Relaxed crystal structures

Ca4Sb2O (I4/mmm), relaxed in PBE:
{"group": "I4/mmm", "cell": {"a": 4.703, "c": 16.364}, "sites": [["Ca", "4c", 0, 0.5, 0], ["Ca", "4e", 0, 0, 0.1653], ["Sb", "4e", 0, 0, 0.3605], ["O", "2a", 0, 0, 0]]}

Rb4OI2 (I4/mmm), relaxed in PBE:
{"group": "I4/mmm", "cell": {"a": 5.65, "c": 18.473}, "sites": [["Rb", "4c", 0, 0.5, 0], ["Rb", "4e", 0, 0, 0.1471], ["I", "4e", 0, 0, 0.3553], ["O", "2a", 0, 0, 0]]}

Cs4OI2 (I4/mmm), relaxed in PBE:
{"group": "I4/mmm", "cell": {"a": 5.992, "c": 19.245}, "sites": [["Cs", "4c", 0, 0.5, 0], ["Cs", "4e", 0, 0, 0.1458], ["I", "4e", 0, 0, 0.359], ["O", "2a", 0, 0, 0]]}

Cs4Na2O (I4/mmm), relaxed in PBE:
{"group": "I4/mmm", "cell": {"a": 6.24, "c": 21.503}, "sites": [["Cs", "4c", 0, 0.5, 0], ["Cs", "4e", 0, 0, 0.1271], ["Na", "4e", 0, 0, 0.3285], ["O", "2a", 0, 0, 0]]}

Cs4Ag2O (I4/mmm), relaxed in PBE:
{"group": "I4/mmm", "cell": {"a": 6.022, "c": 18.851}, "sites": [["Cs", "4c", 0, 0.5, 0], ["Cs", "4e", 0, 0, 0.1478], ["Ag", "4e", 0, 0, 0.3591], ["O", "2a", 0, 0, 0]]}
